Relaxed point defects in TiRu (Pm-3m)

Each is one defect in a periodic cell, named by the atoms that it adds and removes. Nearby atoms may have rearranged, and its site needn't be the most stable one. Unless it was free, the lattice is the bulk crystal's, which may come from another functional.

Ir in place of one Ru atom (IrRu31Ti32), relaxed in r2SCAN:
64
Lattice="6.1326 -6.1326 -6.1326 6.1326 6.1326 -6.1326 6.1326 6.1326 6.1326" pbc="T T T"
Ti 9.2 0.002 -9.198
Ru 7.67 -1.532 -7.664
Ru 7.67 1.535 -7.664
Ru 10.737 1.535 -7.665
Ti 6.137 0.005 -6.131
Ti 9.203 0.005 -6.131
Ti 6.137 3.066 -6.131
Ti 9.203 3.066 -6.131
Ti 12.269 3.068 -6.129
Ru 4.61 -4.597 -4.598
Ru 4.604 -1.531 -4.598
Ru 7.67 -1.537 -4.598
Ru 4.603 1.535 -4.598
Ru 7.67 1.535 -4.598
Ru 10.736 1.535 -4.598
Ru 4.604 4.602 -4.598
Ru 7.67 4.608 -4.598
Ru 10.735 4.602 -4.598
Ru 13.802 4.602 -4.598
Ti 3.068 -3.064 -3.065
Ti 6.124 -3.052 -3.052
Ti 3.07 0.002 -3.067
Ti 6.137 0.005 -3.065
Ti 9.203 0.005 -3.065
Ti 3.07 3.068 -3.067
Ti 6.137 3.066 -3.065
Ti 9.203 3.066 -3.065
Ti 12.269 3.068 -3.067
Ti 6.124 6.122 -3.052
Ti 9.215 6.122 -3.052
Ti 12.272 6.135 -3.065
Ru 1.537 -1.53 -1.531
Ru 4.603 -1.531 -1.532
Ru 7.67 -1.532 -1.532
Ru 1.537 1.535 -1.526
Ru 4.603 1.535 -1.531
Ru 7.67 1.535 -1.532
Ru 10.736 1.535 -1.531
Ru 4.603 4.602 -1.532
Ru 7.67 4.602 -1.532
Ru 10.736 4.602 -1.532
Ru 7.67 7.668 -1.538
Ru 10.735 7.668 -1.532
Ti 3.083 -0.01 -0.011
Ti 6.139 0.002 0.002
Ti 9.2 0.002 0.002
Ti 3.083 3.081 -0.011
Ti 6.139 3.068 0.002
Ti 9.2 3.068 0.002
Ti 12.256 3.081 -0.011
Ti 6.137 6.135 0.004
Ti 9.203 6.135 0.004
Ti 9.203 9.201 0.004
Ir 1.537 1.535 1.535
Ru 4.597 1.535 1.535
Ru 7.67 1.535 1.535
Ru 4.603 4.601 1.535
Ru 7.67 4.602 1.535
Ru 7.67 7.668 1.535
Ti 3.083 3.081 3.08
Ti 6.139 3.068 3.068
Ti 6.137 6.135 3.065
Ru 4.603 4.602 4.601
Ti 6.124 6.122 6.121
